Relaxed crystal structures

ScGaTe2Se (P63/mmc), relaxed in r2SCAN+rVV10:
{"group": "P6_3/mmc", "cell": {"a": 4.348, "c": 17.529}, "sites": [["Sc", "2c", "1/3", "2/3", 0.25], ["Ga", "2a", 0, 0, 0], ["Te", "4f", "1/3", "2/3", 0.0831], ["Se", "2b", 0, 0, 0.25]]}

ScGaTe2Se (Pnma), relaxed in r2SCAN+rVV10:
{"group": "Pnma", "cell": {"a": 13.629, "b": 4.046, "c": 11.172}, "sites": [["Sc", "4c", 1.016, 0.25, 0.1451], ["Ga", "4c", 0.8121, 0.75, 0.2743], ["Se", "4c", 0.8957, 0.75, 0.0685], ["Te", "4c", 0.1296, 0.75, 0.2712], ["Te", "4c", 0.8995, 0.25, 0.3744]]}

ScGaTe2Se (C2/m), relaxed in r2SCAN+rVV10:
{"group": "C2/m", "cell": {"a": 6.989, "b": 12.302, "c": 20.237, "beta": 96.3}, "sites": [["Sc", "4g", 0, 0.3422, 0], ["Sc", "8j", 0.3888, 0.3373, 0.1488], ["Se", "4i", 0.6994, 0, 0.0722], ["Se", "8j", 0.6921, 0.3142, 0.0747], ["Te", "4i", 0.1083, 0, 0.2248], ["Te", "8j", 0.0668, 0.3424, 0.2258], ["Ga", "4i", 0.1124, 0, 0.3499], ["Ga", "8j", 0.121, 0.3298, 0.3506], ["Te", "4i", 0.8001, 0, 0.4116], ["Te", "8j", 0.8043, 0.3356, 0.4125]]}

ScGaTe2Se (Cmc21), relaxed in r2SCAN+rVV10:
{"group": "Cmc2_1", "cell": {"a": 4.071, "b": 21.162, "c": 6.729}, "sites": [["Sc", "4a", 0, 0.6772, 0.23], ["Ga", "4a", 0, 0.1221, 0.6351], ["Se", "4a", 0, 0.2257, 0.4632], ["Te", "4a", 0, 0.109, 0.0138], ["Te", "4a", 0, 0.5618, 0.4776]]}

ScGaTe2Se (P-3m1), relaxed in r2SCAN+rVV10:
{"group": "P-3m1", "cell": {"a": 4.092, "c": 20.116}, "sites": [["Te", "2d", "1/3", "2/3", 0.0816], ["Sc", "2c", 0, 0, 0.1597], ["Se", "2d", "2/3", "1/3", 0.2354], ["Ga", "2d", "2/3", "1/3", 0.3511], ["Te", "2d", "1/3", "2/3", 0.4118]]}

ScGaTe2Se (P-3), relaxed in r2SCAN+rVV10:
{"group": "P-3", "cell": {"a": 7.026, "c": 20.073}, "sites": [["Sc", "2d", "1/3", "2/3", 0.0143], ["Sc", "2d", "2/3", "1/3", 0.1549], ["Sc", "2c", 0, 0, 0.1407], ["Se", "6g", 0.3544, 0.0245, 0.0729], ["Te", "6g", 0.3228, 0.3515, 0.2245], ["Ga", "6g", 0.33, 0.3248, 0.3497], ["Te", "6g", 0.3357, -0.0026, 0.412]]}

ScGaTe2Se (Cmc21), relaxed in r2SCAN+rVV10:
{"group": "Cmc2_1", "cell": {"a": 4.079, "b": 21.33, "c": 13.349}, "sites": [["Se", "4a", 0, 0.4494, 0.9815], ["Se", "4a", 0, 0.0009, 0.2305], ["Sc", "4a", 0, 0.5483, 0.1151], ["Sc", "4a", 0, 0.1, 0.3604], ["Te", "4a", 0, 0.115, 0.0032], ["Te", "4a", 0, 0.6573, 0.2403], ["Te", "4a", 0, 0.2152, 0.4851], ["Te", "4a", 0, 0.6693, 0.7525], ["Ga", "4a", 0, 0.6541, 0.5585], ["Ga", "4a", 0, 0.1, 0.8126]]}

ScGaTe2Se (Cmc21), relaxed in r2SCAN+rVV10:
{"group": "Cmc2_1", "cell": {"a": 4.083, "b": 21.293, "c": 19.99}, "sites": [["Se", "4a", 0, 0.6709, 0.9876], ["Se", "4a", 0, 0.2253, 0.1549], ["Se", "4a", 0, 0.7798, 0.3196], ["Sc", "4a", 0, 0.771, 0.0759], ["Sc", "4a", 0, 0.3286, 0.2415], ["Sc", "4a", 0, 0.8786, 0.4058], ["Te", "4a", 0, 0.3374, 0.0004], ["Te", "4a", 0, 0.8812, 0.158], ["Te", "4a", 0, 0.4365, 0.3266], ["Te", "4a", 0, 0.9942, 0.4894], ["Te", "4a", 0, 0.4489, 0.6678], ["Te", "4a", 0, 0.8906, 0.8327], ["Ga", "4a", 0, 0.4331, 0.5377], ["Ga", "4a", 0, 0.8777, 0.7024], ["Ga", "4a", 0, 0.3205, 0.8733]]}

ScGaTe2Se (Pnma), relaxed in r2SCAN+rVV10:
{"group": "Pnma", "cell": {"a": 10.731, "b": 4.059, "c": 13.161}, "sites": [["Sc", "4c", 0.0948, 0.25, 0.1098], ["Ga", "4c", 0.234, 0.75, 0.2967], ["Se", "4c", 0.9227, 0.75, 0.0985], ["Te", "4c", 0.2881, 0.75, 0.1046], ["Te", "4c", 0.0864, 0.25, 0.3361]]}

ScGaTe2Se (Pnma), relaxed in r2SCAN+rVV10:
{"group": "Pnma", "cell": {"a": 11.098, "b": 4.054, "c": 13.255}, "sites": [["Sc", "4c", 0.0967, 0.25, 0.1299], ["Ga", "4c", 0.2053, 0.75, 0.3097], ["Te", "4c", 0.9074, 0.75, 0.0933], ["Se", "4c", 0.2525, 0.75, 0.1315], ["Te", "4c", 0.0621, 0.25, 0.3504]]}

ScGaTe2Se (P21/c), relaxed in r2SCAN+rVV10:
{"group": "P2_1/n", "cell": {"a": 8.125, "b": 13.133, "c": 10.962, "beta": 89.97}, "sites": [["Sc", "4e", 0.1375, 0.1249, 0.0959], ["Sc", "4e", 0.6134, 0.1149, 0.0951], ["Se", "4e", 0.3751, 0.0953, 0.9173], ["Te", "4e", 0.8764, 0.0981, 0.9135], ["Se", "4e", 0.3754, 0.1232, 0.2599], ["Te", "4e", 0.8758, 0.1123, 0.2782], ["Ga", "4e", 0.3767, 0.3034, 0.2105], ["Ga", "4e", 0.8751, 0.3047, 0.228], ["Te", "4e", 0.1194, 0.3489, 0.077], ["Te", "4e", 0.6324, 0.3416, 0.0739]]}

ScGaTe2Se (P21/m), relaxed in r2SCAN+rVV10:
{"group": "P2_1/m", "cell": {"a": 10.499, "b": 4.076, "c": 13.509, "beta": 90.15}, "sites": [["Sc", "2e", 0.1202, 0.25, 0.0854], ["Sc", "2e", 0.6292, 0.25, 0.0638], ["Ga", "2e", 0.1358, 0.25, 0.6984], ["Ga", "2e", 0.6299, 0.25, 0.493], ["Te", "2e", 0.3578, 0.25, 0.7813], ["Te", "2e", 0.4155, 0.25, 0.3853], ["Te", "2e", 0.8639, 0.25, 0.4304], ["Te", "2e", 0.8996, 0.25, 0.7584], ["Se", "2e", 0.3765, 0.25, 0.0743], ["Se", "2e", 0.8747, 0.25, 0.0486]]}
